Relaxed structures from a DFT study of the reaction Si-H* + SiH3(NiPr2) → Si-SiH3* + HNiPr2 (ligand exchange on a hydrogen-ended surface) on Si(100)-(2×1), with one H on each dimer atom

They can include metastable forms and reference structures, such as a clean host or a free molecule. Learned potentials proposed many of the starting structures, and made any amorphous part.

A slab (C6H41NSi57), relaxed in r2SCAN+rVV10 with the first 32 atoms held:
105
Lattice="10.8715 0 0 0 10.8715 0 0 0 30" pbc="T T F"
H 0.806 0.806 6.005
H 6.239 0.804 6
H 1.912 1.912 6.005
H 7.35 1.914 6
H 3.524 3.524 6.005
H 8.957 3.522 6
H 4.63 4.63 6.005
H 10.068 4.632 6
H 0.804 6.239 6
H 6.242 6.242 6.005
H 7.348 7.348 6.005
H 1.914 7.35 6
H 3.522 8.957 6
H 8.959 8.959 6.005
H 4.632 10.068 6
H 10.066 10.066 6.005
Si 0 0 6.928
Si 5.436 0 6.928
Si 2.718 2.718 6.928
Si 8.154 2.718 6.928
Si 0 5.436 6.928
Si 5.436 5.436 6.928
Si 2.718 8.154 6.928
Si 8.154 8.154 6.928
Si 4.077 1.359 8.287
Si 9.513 1.359 8.287
Si 1.359 4.077 8.287
Si 6.795 4.077 8.287
Si 4.077 6.795 8.287
Si 9.513 6.795 8.287
Si 1.359 9.513 8.287
Si 6.795 9.513 8.287
Si 8.129 0.024 9.644
Si 5.459 2.695 9.644
Si 10.848 2.741 9.643
Si 8.177 5.412 9.642
Si 2.695 5.458 9.644
Si 0.023 8.132 9.643
Si 5.413 8.177 9.643
Si 2.742 10.849 9.643
Si 1.36 1.36 10.916
Si 4.078 4.076 10.919
Si 6.795 6.793 10.916
Si 9.511 9.514 10.917
Si 6.793 1.359 11.086
Si 9.51 4.075 11.083
Si 1.36 6.796 11.082
Si 4.079 9.516 11.084
Si 10.87 0.004 12.23
Si 2.721 2.715 12.235
Si 5.437 5.436 12.235
Si 8.153 8.151 12.23
Si 5.435 0.001 12.491
Si 8.151 2.717 12.488
Si 10.869 5.436 12.478
Si 2.72 8.157 12.481
Si 9.586 1.282 13.726
Si 3.999 1.435 13.738
Si 1.432 4.002 13.717
Si 6.717 4.154 13.732
Si 4.154 6.724 13.722
Si 9.438 6.87 13.72
Si 6.874 9.434 13.724
Si 1.282 9.591 13.717
Si 2.198 0.51 14.942
Si 0.504 2.216 14.939
Si 4.915 3.24 14.944
Si 3.214 4.94 14.935
Si 7.651 5.944 14.944
Si 5.947 7.644 14.944
Si 10.372 8.655 14.938
Si 8.671 10.354 14.936
H 2.545 0.134 16.343
H 0.145 2.601 16.336
H 5.273 2.894 16.35
H 2.836 5.315 16.331
H 8.032 5.575 16.34
H 5.572 8.008 16.343
H 10.759 8.275 16.329
H 8.28 10.726 16.325
H 5.848 10.793 16.671
H 7.513 2.136 16.882
H 4.442 10.156 17.539
C 5.309 10.815 17.621
H 9.07 2.203 17.713
H 4.933 0.957 17.777
C 8.006 2.427 17.812
H 7.898 3.507 17.936
H 8.782 8.915 18.318
H 10.085 0.093 18.473
H 6.47 9.313 18.574
N 7.478 0.22 18.813
C 6.205 10.359 18.77
C 7.407 1.678 19.001
Si 8.933 10.208 19.034
H 6.347 1.94 19.059
H 4.543 9.802 20.052
C 5.453 10.405 20.101
H 5.157 0.555 20.348
H 9.132 1.896 20.301
C 8.062 2.121 20.308
H 7.956 3.199 20.45
H 9.283 9.888 20.451
H 6.076 10.024 20.912
H 7.615 1.611 21.162

A slab (C6H41NSi57), relaxed in r2SCAN+rVV10 with the first 32 atoms held:
105
Lattice="10.8715 0 0 0 10.8715 0 0 0 30" pbc="T T F"
H 0.806 0.806 6.005
H 6.239 0.804 6
H 1.912 1.912 6.005
H 7.35 1.914 6
H 3.524 3.524 6.005
H 8.957 3.522 6
H 4.63 4.63 6.005
H 10.068 4.632 6
H 0.804 6.239 6
H 6.242 6.242 6.005
H 7.348 7.348 6.005
H 1.914 7.35 6
H 3.522 8.957 6
H 8.959 8.959 6.005
H 4.632 10.068 6
H 10.066 10.066 6.005
Si 0 0 6.928
Si 5.436 0 6.928
Si 2.718 2.718 6.928
Si 8.154 2.718 6.928
Si 0 5.436 6.928
Si 5.436 5.436 6.928
Si 2.718 8.154 6.928
Si 8.154 8.154 6.928
Si 4.077 1.359 8.287
Si 9.513 1.359 8.287
Si 1.359 4.077 8.287
Si 6.795 4.077 8.287
Si 4.077 6.795 8.287
Si 9.513 6.795 8.287
Si 1.359 9.513 8.287
Si 6.795 9.513 8.287
Si 8.131 0.023 9.645
Si 5.46 2.694 9.643
Si 10.847 2.741 9.643
Si 8.177 5.413 9.642
Si 2.694 5.46 9.644
Si 0.021 8.132 9.644
Si 5.412 8.176 9.644
Si 2.742 10.848 9.642
Si 1.36 1.358 10.914
Si 4.079 4.076 10.914
Si 6.795 6.793 10.917
Si 9.511 9.513 10.922
Si 6.795 1.36 11.086
Si 9.51 4.078 11.084
Si 1.357 6.797 11.084
Si 4.076 9.514 11.083
Si 0.004 0.002 12.234
Si 2.72 2.717 12.227
Si 5.438 5.432 12.233
Si 8.149 8.153 12.236
Si 5.435 0.001 12.485
Si 8.153 2.721 12.488
Si 10.867 5.438 12.483
Si 2.716 8.156 12.483
Si 9.592 1.286 13.724
Si 3.998 1.436 13.723
Si 1.436 4.002 13.713
Si 6.718 4.154 13.735
Si 4.153 6.718 13.716
Si 9.432 6.871 13.729
Si 6.866 9.436 13.728
Si 1.283 9.59 13.729
Si 2.213 0.509 14.947
Si 0.515 2.216 14.938
Si 4.918 3.229 14.943
Si 3.219 4.933 14.935
Si 5.933 7.647 14.946
Si 10.361 8.662 14.945
Si 8.662 10.365 14.931
Si 7.642 5.947 14.953
H 2.597 0.138 16.342
H 0.157 2.618 16.33
H 5.27 2.854 16.344
H 2.838 5.311 16.329
H 8.022 5.572 16.348
H 5.525 8.013 16.333
H 10.734 8.287 16.343
H 8.308 10.761 16.321
H 10.559 0.119 17.419
H 7.192 2.041 17.435
H 8.95 2.197 17.369
H 6.06 10.651 17.722
C 8.074 2.344 18.003
H 7.553 8.742 17.952
H 7.982 3.41 18.226
C 10.779 0.145 18.488
Si 7.01 9.949 18.627
H 0.85 10.492 18.657
H 0.053 1.188 18.778
H 9.585 9.319 18.946
N 8.343 0.089 19.006
C 8.186 1.524 19.288
C 9.654 10.359 19.286
H 6.059 1.51 19.731
H 9.089 1.846 19.815
H 6.206 9.479 19.797
C 7 1.792 20.212
H 6.933 2.855 20.454
C 9.976 10.334 20.781
H 0.044 9.808 20.966
H 7.092 1.226 21.139
H 10.082 0.473 21.181
H 9.183 9.83 21.336

A slab (C6H41NSi57), relaxed in r2SCAN+rVV10 with the first 32 atoms held:
105
Lattice="10.8715 0 0 0 10.8715 0 0 0 30" pbc="T T F"
H 0.806 0.806 6.005
H 6.239 0.804 6
H 1.912 1.912 6.005
H 7.35 1.914 6
H 3.524 3.524 6.005
H 8.957 3.522 6
H 4.63 4.63 6.005
H 10.068 4.632 6
H 0.804 6.239 6
H 6.242 6.242 6.005
H 7.348 7.348 6.005
H 1.914 7.35 6
H 3.522 8.957 6
H 8.959 8.959 6.005
H 4.632 10.068 6
H 10.066 10.066 6.005
Si 0 0 6.928
Si 5.436 0 6.928
Si 2.718 2.718 6.928
Si 8.154 2.718 6.928
Si 0 5.436 6.928
Si 5.436 5.436 6.928
Si 2.718 8.154 6.928
Si 8.154 8.154 6.928
Si 4.077 1.359 8.287
Si 9.513 1.359 8.287
Si 1.359 4.077 8.287
Si 6.795 4.077 8.287
Si 4.077 6.795 8.287
Si 9.513 6.795 8.287
Si 1.359 9.513 8.287
Si 6.795 9.513 8.287
Si 8.13 0.023 9.645
Si 5.459 2.694 9.645
Si 10.848 2.741 9.642
Si 8.177 5.411 9.641
Si 2.695 5.458 9.644
Si 0.023 8.131 9.644
Si 5.412 8.179 9.642
Si 2.741 10.85 9.642
Si 1.359 1.36 10.916
Si 4.076 4.075 10.92
Si 6.794 6.794 10.912
Si 9.513 9.513 10.92
Si 6.793 1.358 11.087
Si 9.509 4.073 11.082
Si 1.36 6.795 11.083
Si 4.081 9.519 11.083
Si 0.001 0.003 12.233
Si 2.718 2.714 12.236
Si 5.437 5.438 12.229
Si 8.15 8.152 12.23
Si 5.436 0.003 12.494
Si 8.152 2.716 12.489
Si 10.868 5.432 12.477
Si 2.722 8.16 12.477
Si 9.589 1.28 13.731
Si 4.001 1.44 13.738
Si 1.428 3.999 13.72
Si 6.715 4.156 13.726
Si 4.154 6.727 13.715
Si 9.436 6.866 13.716
Si 6.873 9.434 13.727
Si 1.291 9.593 13.721
Si 0.505 2.211 14.949
Si 4.91 3.251 14.938
Si 3.21 4.947 14.928
Si 7.649 5.942 14.943
Si 5.946 7.643 14.941
Si 10.378 8.649 14.928
Si 8.674 10.345 14.935
Si 2.211 0.509 14.953
H 2.58 0.126 16.35
H 5.597 0.251 16.307
H 0.126 2.591 16.344
H 5.259 2.919 16.345
H 2.834 5.326 16.323
H 8.028 5.566 16.339
H 5.565 8.009 16.338
H 10.757 8.266 16.322
H 8.303 10.683 16.338
H 7.56 1.927 16.908
Si 5.477 0.112 17.795
C 7.626 2.203 17.963
H 8.42 2.945 18.063
H 9.219 9.277 18.115
H 4.682 9.76 18.063
H 4.701 1.292 18.262
H 6.69 2.683 18.257
H 6.82 8.726 18.412
H 8.932 0.642 18.554
N 6.979 10.782 18.608
C 7.935 0.998 18.845
C 8.781 9.104 19.099
C 7.292 9.426 19.113
H 8.919 8.051 19.349
H 9.337 9.691 19.833
C 7.998 1.435 20.309
H 8.684 2.277 20.424
C 6.68 9.148 20.488
H 5.608 9.353 20.479
H 7.007 1.747 20.651
H 6.823 8.1 20.764
H 8.345 0.633 20.959
H 7.135 9.767 21.262

A slab (C6H41NSi57), relaxed in r2SCAN+rVV10 with the first 32 atoms held:
105
Lattice="10.8715 0 0 0 10.8715 0 0 0 30" pbc="T T F"
H 0.806 0.806 6.006
H 6.239 0.804 6
H 1.912 1.912 6.006
H 7.35 1.914 6
H 3.524 3.524 6.006
H 8.957 3.522 6
H 4.63 4.63 6.006
H 10.068 4.632 6
H 0.804 6.239 6
H 6.242 6.242 6.006
H 7.348 7.348 6.006
H 1.914 7.35 6
H 3.522 8.957 6
H 8.959 8.959 6.006
H 4.632 10.068 6
H 10.066 10.066 6.006
Si 0 0 6.928
Si 5.436 0 6.928
Si 2.718 2.718 6.928
Si 8.154 2.718 6.928
Si 0 5.436 6.928
Si 5.436 5.436 6.928
Si 2.718 8.154 6.928
Si 8.154 8.154 6.928
Si 4.077 1.359 8.287
Si 9.513 1.359 8.287
Si 1.359 4.077 8.287
Si 6.795 4.077 8.287
Si 4.077 6.795 8.287
Si 9.513 6.795 8.287
Si 1.359 9.513 8.287
Si 6.795 9.513 8.287
Si 8.13 0.024 9.644
Si 5.459 2.695 9.644
Si 10.848 2.741 9.643
Si 8.177 5.412 9.642
Si 2.696 5.459 9.644
Si 0.023 8.132 9.644
Si 5.413 8.177 9.644
Si 2.742 10.849 9.643
Si 1.36 1.36 10.916
Si 4.078 4.076 10.919
Si 6.795 6.793 10.915
Si 9.512 9.514 10.918
Si 6.794 1.36 11.087
Si 9.51 4.075 11.083
Si 1.36 6.796 11.083
Si 4.079 9.516 11.083
Si -0.001 0.004 12.231
Si 2.72 2.716 12.234
Si 5.438 5.436 12.235
Si 8.153 8.151 12.23
Si 5.436 0.001 12.49
Si 8.151 2.718 12.489
Si 10.869 5.435 12.479
Si 2.72 8.158 12.481
Si 9.588 1.283 13.728
Si 3.999 1.435 13.735
Si 1.432 4.001 13.717
Si 6.718 4.154 13.733
Si 4.155 6.724 13.722
Si 9.438 6.87 13.721
Si 6.874 9.434 13.723
Si 1.283 9.591 13.718
Si 2.202 0.508 14.943
Si 0.507 2.215 14.941
Si 4.914 3.24 14.943
Si 3.214 4.94 14.934
Si 7.65 5.945 14.946
Si 5.947 7.646 14.945
Si 10.372 8.655 14.938
Si 8.67 10.354 14.935
H 2.557 0.133 16.343
H 0.151 2.602 16.338
H 5.267 2.89 16.349
H 2.836 5.315 16.33
H 8.031 5.577 16.342
H 5.57 8.014 16.342
H 10.761 8.274 16.327
H 8.275 10.725 16.323
H 5.868 10.823 16.718
H 7.438 2.137 16.936
H 9.059 2.193 17.633
H 4.481 10.207 17.63
C 5.369 10.839 17.69
C 8.007 2.413 17.825
H 5.029 0.988 17.881
H 7.909 3.491 17.976
H 10.155 0.045 18.315
H 8.835 8.873 18.295
H 6.55 9.296 18.548
N 7.573 0.188 18.831
C 6.296 10.334 18.793
C 7.513 1.643 19.048
Si 9.04 10.179 18.971
H 6.461 1.899 19.204
H 4.67 9.736 20.103
C 5.586 10.33 20.147
H 9.345 1.855 20.196
C 8.276 2.065 20.301
H 5.306 0.471 20.448
H 9.489 9.894 20.367
H 8.171 3.137 20.476
H 6.232 9.912 20.921
H 7.912 1.53 21.18

A slab (H26Si57), relaxed in r2SCAN+rVV10 with the first 32 atoms held:
83
Lattice="10.8715 0 0 0 10.8715 0 0 0 30" pbc="T T F"
H 0.806 0.806 6.005
H 6.239 0.804 6
H 1.912 1.912 6.005
H 7.35 1.914 6
H 3.524 3.524 6.005
H 8.957 3.522 6
H 4.63 4.63 6.005
H 10.068 4.632 6
H 0.804 6.239 6
H 6.242 6.242 6.005
H 7.348 7.348 6.005
H 1.914 7.35 6
H 3.522 8.957 6
H 8.959 8.959 6.005
H 4.632 10.068 6
H 10.066 10.066 6.005
Si 0 0 6.928
Si 5.436 0 6.928
Si 2.718 2.718 6.928
Si 8.154 2.718 6.928
Si 0 5.436 6.928
Si 5.436 5.436 6.928
Si 2.718 8.154 6.928
Si 8.154 8.154 6.928
Si 4.077 1.359 8.287
Si 9.513 1.359 8.287
Si 1.359 4.077 8.287
Si 6.795 4.077 8.287
Si 4.077 6.795 8.287
Si 9.513 6.795 8.287
Si 1.359 9.513 8.287
Si 6.795 9.513 8.287
Si 8.13 0.024 9.644
Si 5.459 2.695 9.643
Si 10.848 2.741 9.644
Si 8.177 5.41 9.642
Si 2.694 5.459 9.644
Si 0.023 8.131 9.643
Si 5.412 8.177 9.643
Si 2.741 10.848 9.643
Si 1.359 1.359 10.918
Si 4.076 4.076 10.918
Si 6.794 6.791 10.913
Si 9.512 9.513 10.917
Si 6.794 1.36 11.085
Si 9.512 4.076 11.085
Si 1.358 6.796 11.084
Si 4.078 9.515 11.085
Si 10.87 0.002 12.234
Si 2.719 2.717 12.234
Si 5.435 5.436 12.232
Si 8.154 8.147 12.226
Si 5.436 0.002 12.488
Si 8.151 2.719 12.488
Si 10.87 5.436 12.485
Si 2.717 8.157 12.484
Si 9.587 1.282 13.728
Si 4.001 1.437 13.732
Si 1.434 4.001 13.723
Si 6.716 4.157 13.728
Si 4.153 6.722 13.723
Si 9.433 6.871 13.725
Si 6.878 9.432 13.714
Si 1.282 9.594 13.726
Si 2.209 0.51 14.948
Si 0.505 2.214 14.947
Si 4.923 3.233 14.948
Si 3.221 4.934 14.942
Si 7.644 5.946 14.947
Si 5.942 7.651 14.942
Si 10.362 8.665 14.939
Si 8.655 10.365 14.952
H 2.583 0.13 16.343
H 0.132 2.598 16.34
H 5.293 2.87 16.347
H 2.842 5.312 16.336
H 8.022 5.569 16.342
H 5.562 8.034 16.334
H 10.738 8.287 16.335
Si 7.963 0.003 17.126
H 6.663 0.722 17.074
H 8.954 0.853 17.833
H 7.776 9.618 17.895

A slab (H26Si57), relaxed in r2SCAN+rVV10 with the first 32 atoms held:
83
Lattice="10.8715 0 0 0 10.8715 0 0 0 30" pbc="T T F"
H 0.806 0.806 6.006
H 6.239 0.804 6
H 1.912 1.912 6.006
H 7.35 1.914 6
H 3.524 3.524 6.006
H 8.957 3.522 6
H 4.63 4.63 6.006
H 10.068 4.632 6
H 0.804 6.239 6
H 6.242 6.242 6.006
H 7.348 7.348 6.006
H 1.914 7.35 6
H 3.522 8.957 6
H 8.959 8.959 6.006
H 4.632 10.068 6
H 10.066 10.066 6.006
Si 0 0 6.928
Si 5.436 0 6.928
Si 2.718 2.718 6.928
Si 8.154 2.718 6.928
Si 0 5.436 6.928
Si 5.436 5.436 6.928
Si 2.718 8.154 6.928
Si 8.154 8.154 6.928
Si 4.077 1.359 8.287
Si 9.513 1.359 8.287
Si 1.359 4.077 8.287
Si 6.795 4.077 8.287
Si 4.077 6.795 8.287
Si 9.513 6.795 8.287
Si 1.359 9.513 8.287
Si 6.795 9.513 8.287
Si 8.13 0.024 9.644
Si 5.459 2.695 9.644
Si 10.848 2.741 9.643
Si 8.178 5.412 9.643
Si 2.694 5.46 9.644
Si 0.023 8.131 9.644
Si 5.413 8.177 9.643
Si 2.743 10.848 9.643
Si 1.361 1.36 10.915
Si 4.077 4.077 10.917
Si 6.794 6.793 10.915
Si 9.512 9.513 10.918
Si 6.794 1.36 11.085
Si 9.511 4.076 11.085
Si 1.358 6.796 11.084
Si 4.078 9.514 11.085
Si 0.002 0.002 12.23
Si 2.718 2.718 12.232
Si 5.436 5.436 12.232
Si 8.152 8.152 12.23
Si 5.436 0.002 12.488
Si 8.152 2.718 12.488
Si 10.869 5.436 12.483
Si 2.718 8.156 12.484
Si 9.59 1.28 13.722
Si 3.999 1.438 13.729
Si 1.434 4.001 13.721
Si 6.716 4.155 13.729
Si 4.153 6.721 13.722
Si 9.432 6.871 13.723
Si 6.874 9.435 13.722
Si 1.283 9.593 13.723
Si 2.208 0.51 14.947
Si 0.505 2.214 14.943
Si 4.922 3.232 14.946
Si 3.22 4.934 14.939
Si 7.644 5.946 14.946
Si 5.941 7.649 14.944
Si 10.363 8.662 14.936
Si 8.66 10.365 14.95
H 2.584 0.131 16.341
H 0.128 2.598 16.336
H 5.289 2.866 16.345
H 2.841 5.313 16.333
H 8.024 5.569 16.341
H 5.557 8.026 16.336
H 10.739 8.287 16.332
Si 8.094 0.058 17.144
H 7.041 1.107 17.15
H 9.287 0.577 17.862
H 7.585 9.736 17.866

A slab (H26Si57), relaxed in r2SCAN+rVV10 with the first 32 atoms held:
83
Lattice="10.8715 0 0 0 10.8715 0 0 0 30" pbc="T T F"
H 0.806 0.806 6.005
H 6.239 0.804 6
H 1.912 1.912 6.005
H 7.35 1.914 6
H 3.524 3.524 6.005
H 8.957 3.522 6
H 4.63 4.63 6.005
H 10.068 4.632 6
H 0.804 6.239 6
H 6.242 6.242 6.005
H 7.348 7.348 6.005
H 1.914 7.35 6
H 3.522 8.957 6
H 8.959 8.959 6.005
H 4.632 10.068 6
H 10.066 10.066 6.005
Si 0 0 6.928
Si 5.436 0 6.928
Si 2.718 2.718 6.928
Si 8.154 2.718 6.928
Si 0 5.436 6.928
Si 5.436 5.436 6.928
Si 2.718 8.154 6.928
Si 8.154 8.154 6.928
Si 4.077 1.359 8.287
Si 9.513 1.359 8.287
Si 1.359 4.077 8.287
Si 6.795 4.077 8.287
Si 4.077 6.795 8.287
Si 9.513 6.795 8.287
Si 1.359 9.513 8.287
Si 6.795 9.513 8.287
Si 8.13 0.024 9.644
Si 5.459 2.695 9.644
Si 10.848 2.741 9.644
Si 8.177 5.411 9.642
Si 2.694 5.459 9.644
Si 0.023 8.132 9.643
Si 5.412 8.177 9.643
Si 2.742 10.848 9.643
Si 1.36 1.359 10.917
Si 4.076 4.077 10.918
Si 6.794 6.791 10.914
Si 9.512 9.513 10.917
Si 6.794 1.36 11.085
Si 9.511 4.076 11.085
Si 1.358 6.796 11.084
Si 4.078 9.514 11.085
Si -0.001 0.002 12.232
Si 2.719 2.717 12.234
Si 5.435 5.436 12.233
Si 8.153 8.149 12.227
Si 5.436 0.002 12.488
Si 8.151 2.719 12.488
Si 10.87 5.436 12.484
Si 2.717 8.157 12.484
Si 9.588 1.282 13.726
Si 4 1.438 13.731
Si 1.434 4 13.722
Si 6.716 4.156 13.729
Si 4.153 6.721 13.722
Si 9.433 6.871 13.724
Si 6.876 9.433 13.716
Si 1.283 9.594 13.725
Si 2.209 0.51 14.947
Si 0.506 2.213 14.945
Si 4.922 3.233 14.947
Si 3.22 4.934 14.94
Si 7.644 5.947 14.947
Si 5.942 7.65 14.942
Si 10.363 8.663 14.938
Si 8.657 10.364 14.95
H 2.585 0.13 16.342
H 0.133 2.598 16.339
H 5.291 2.869 16.346
H 2.841 5.313 16.334
H 8.023 5.569 16.341
H 5.561 8.032 16.334
H 10.738 8.286 16.334
Si 8.013 0.024 17.132
H 6.782 0.858 17.104
H 9.082 0.775 17.839
H 7.726 9.649 17.887
